Relaxed structures from a DFT study of a single Cu adatom on one layer of pseudomorphic Pd on Cu(100)

They can include metastable forms and reference structures, such as a clean host or a free molecule. Learned potentials proposed many of the starting structures, and made any amorphous part.

A clean slab (Cu64Pd16), relaxed in r2SCAN+rVV10 with the first 32 atoms held:
80
Lattice="10.0709 0 0 0 10.0709 0 0 0 22.6" pbc="T T F"
Cu 2.516 2.506 2
Cu 5.034 2.506 2
Cu 7.552 2.506 2
Cu 10.069 2.506 2
Cu 2.516 5.023 2
Cu 5.034 5.023 2
Cu 7.552 5.023 2
Cu 10.069 5.023 2
Cu 2.516 7.541 2
Cu 5.034 7.541 2
Cu 7.552 7.541 2
Cu 10.069 7.541 2
Cu 2.516 10.059 2
Cu 5.034 10.059 2
Cu 7.552 10.059 2
Cu 10.069 10.059 2
Cu 1.257 1.247 3.78
Cu 3.775 1.247 3.78
Cu 6.293 1.247 3.78
Cu 8.811 1.247 3.78
Cu 1.257 3.764 3.78
Cu 3.775 3.764 3.78
Cu 6.293 3.764 3.78
Cu 8.811 3.764 3.78
Cu 1.257 6.282 3.78
Cu 3.775 6.282 3.78
Cu 6.293 6.282 3.78
Cu 8.811 6.282 3.78
Cu 1.257 8.8 3.78
Cu 3.775 8.8 3.78
Cu 6.293 8.8 3.78
Cu 8.811 8.8 3.78
Cu 2.513 2.503 5.561
Cu 5.031 2.508 5.561
Cu 7.549 2.503 5.561
Cu 10.067 2.508 5.561
Cu 0.001 5.026 5.561
Cu 2.519 5.02 5.561
Cu 5.037 5.026 5.561
Cu 7.554 5.02 5.561
Cu 2.513 7.538 5.561
Cu 5.031 7.544 5.561
Cu 7.549 7.538 5.561
Cu 10.067 7.544 5.561
Cu 0.001 10.061 5.561
Cu 2.519 10.056 5.561
Cu 5.037 10.061 5.561
Cu 7.554 10.056 5.561
Cu 1.257 1.247 7.27
Cu 6.293 1.247 7.27
Cu 3.775 3.764 7.27
Cu 8.811 3.764 7.27
Cu 1.257 6.282 7.27
Cu 6.293 6.282 7.27
Cu 3.775 8.8 7.27
Cu 8.811 8.8 7.27
Cu 3.775 1.247 7.423
Cu 8.811 1.247 7.423
Cu 1.257 3.764 7.423
Cu 6.293 3.764 7.423
Cu 3.775 6.282 7.423
Cu 8.811 6.282 7.423
Cu 1.257 8.8 7.423
Cu 6.293 8.8 7.423
Pd 0.298 0.287 9.363
Pd 5.333 0.287 9.363
Pd 2.217 2.206 9.363
Pd 7.252 2.206 9.363
Pd 4.734 2.805 9.363
Pd 9.77 2.805 9.363
Pd 2.816 4.724 9.363
Pd 7.851 4.724 9.363
Pd 0.298 5.323 9.363
Pd 5.333 5.323 9.363
Pd 2.217 7.242 9.363
Pd 7.252 7.242 9.363
Pd 4.734 7.84 9.363
Pd 9.77 7.84 9.363
Pd 2.816 9.759 9.363
Pd 7.851 9.759 9.363

A clean slab (Cu64Pd16), relaxed in PBEsol with the first 32 atoms held:
80
Lattice="10.08 0 0 0 10.08 0 0 0 22.6203" pbc="T T F"
Cu 2.518 2.508 2.002
Cu 5.038 2.508 2.002
Cu 7.558 2.508 2.002
Cu 10.079 2.508 2.002
Cu 2.518 5.028 2.002
Cu 5.038 5.028 2.002
Cu 7.558 5.028 2.002
Cu 10.079 5.028 2.002
Cu 2.518 7.548 2.002
Cu 5.038 7.548 2.002
Cu 7.558 7.548 2.002
Cu 10.079 7.548 2.002
Cu 2.518 10.068 2.002
Cu 5.038 10.068 2.002
Cu 7.558 10.068 2.002
Cu 10.079 10.068 2.002
Cu 1.259 1.248 3.784
Cu 3.779 1.248 3.784
Cu 6.298 1.248 3.784
Cu 8.819 1.248 3.784
Cu 1.259 3.768 3.784
Cu 3.779 3.768 3.784
Cu 6.298 3.768 3.784
Cu 8.819 3.768 3.784
Cu 1.259 6.288 3.784
Cu 3.779 6.288 3.784
Cu 6.298 6.288 3.784
Cu 8.819 6.288 3.784
Cu 1.259 8.808 3.784
Cu 3.779 8.808 3.784
Cu 6.298 8.808 3.784
Cu 8.819 8.808 3.784
Cu 2.516 2.505 5.563
Cu 5.036 2.51 5.563
Cu 7.556 2.505 5.563
Cu 10.076 2.51 5.563
Cu 0.001 5.03 5.563
Cu 2.521 5.025 5.563
Cu 5.041 5.03 5.563
Cu 7.561 5.025 5.563
Cu 2.516 7.545 5.563
Cu 7.556 7.545 5.563
Cu 5.036 7.55 5.563
Cu 10.076 7.55 5.563
Cu 0.001 10.07 5.563
Cu 2.521 10.065 5.563
Cu 5.041 10.07 5.563
Cu 7.561 10.065 5.563
Cu 1.259 1.248 7.271
Cu 6.298 1.248 7.271
Cu 3.779 3.768 7.271
Cu 8.819 3.768 7.271
Cu 1.259 6.288 7.271
Cu 6.298 6.288 7.271
Cu 3.779 8.808 7.271
Cu 8.819 8.808 7.271
Cu 3.779 1.248 7.429
Cu 8.819 1.248 7.429
Cu 1.259 3.768 7.429
Cu 6.298 3.768 7.429
Cu 3.779 6.288 7.429
Cu 8.819 6.288 7.429
Cu 1.259 8.808 7.429
Cu 6.298 8.808 7.429
Pd 0.3 0.289 9.357
Pd 5.34 0.289 9.357
Pd 2.217 2.206 9.357
Pd 7.257 2.206 9.357
Pd 4.737 2.809 9.357
Pd 9.777 2.809 9.357
Pd 2.82 4.726 9.357
Pd 7.86 4.726 9.357
Pd 0.3 5.33 9.357
Pd 5.34 5.33 9.357
Pd 2.217 7.246 9.357
Pd 7.257 7.246 9.357
Pd 4.737 7.849 9.357
Pd 9.777 7.849 9.357
Pd 2.82 9.766 9.357
Pd 7.86 9.766 9.357

A clean slab (Cu64Pd16), relaxed in RPBE with the first 32 atoms held:
80
Lattice="10.3891 0 0 0 10.3891 0 0 0 23.3142" pbc="T T F"
Cu 2.596 2.585 2.063
Cu 5.193 2.585 2.063
Cu 7.79 2.585 2.063
Cu 10.388 2.585 2.063
Cu 2.596 5.182 2.063
Cu 5.193 5.182 2.063
Cu 7.79 5.182 2.063
Cu 10.388 5.182 2.063
Cu 2.596 7.779 2.063
Cu 5.193 7.779 2.063
Cu 7.79 7.779 2.063
Cu 10.388 7.779 2.063
Cu 2.596 10.377 2.063
Cu 5.193 10.377 2.063
Cu 7.79 10.377 2.063
Cu 10.388 10.377 2.063
Cu 1.297 1.286 3.9
Cu 3.894 1.286 3.9
Cu 6.492 1.286 3.9
Cu 9.089 1.286 3.9
Cu 1.297 3.883 3.9
Cu 3.894 3.883 3.9
Cu 6.492 3.883 3.9
Cu 9.089 3.883 3.9
Cu 1.297 6.481 3.9
Cu 3.894 6.481 3.9
Cu 6.492 6.481 3.9
Cu 9.089 6.481 3.9
Cu 1.297 9.078 3.9
Cu 3.894 9.078 3.9
Cu 6.492 9.078 3.9
Cu 9.089 9.078 3.9
Cu 2.593 2.582 5.735
Cu 5.19 2.588 5.735
Cu 7.787 2.582 5.735
Cu 10.385 2.588 5.735
Cu 0.001 5.185 5.735
Cu 2.599 5.179 5.735
Cu 5.196 5.185 5.735
Cu 7.793 5.179 5.735
Cu 2.593 7.777 5.735
Cu 5.19 7.782 5.735
Cu 7.787 7.777 5.735
Cu 10.385 7.782 5.735
Cu 0.001 10.379 5.735
Cu 2.599 10.374 5.735
Cu 5.196 10.379 5.735
Cu 7.793 10.374 5.735
Cu 1.297 1.286 7.495
Cu 6.492 1.286 7.495
Cu 3.894 3.883 7.495
Cu 9.089 3.883 7.495
Cu 1.297 6.481 7.495
Cu 6.492 6.481 7.495
Cu 3.894 9.078 7.495
Cu 9.089 9.078 7.495
Cu 3.894 1.286 7.659
Cu 9.089 1.286 7.659
Cu 1.297 3.883 7.659
Cu 6.492 3.883 7.659
Cu 3.894 6.481 7.659
Cu 9.089 6.481 7.659
Cu 1.297 9.078 7.659
Cu 6.492 9.078 7.659
Pd 0.306 0.295 9.628
Pd 5.5 0.295 9.628
Pd 2.288 2.277 9.628
Pd 7.483 2.277 9.628
Pd 4.886 2.892 9.628
Pd 10.08 2.892 9.628
Pd 2.903 4.875 9.628
Pd 8.098 4.875 9.628
Pd 0.306 5.489 9.628
Pd 5.5 5.489 9.628
Pd 2.288 7.472 9.628
Pd 7.483 7.472 9.628
Pd 4.886 8.087 9.628
Pd 10.08 8.087 9.628
Pd 2.903 10.069 9.628
Pd 8.098 10.069 9.628
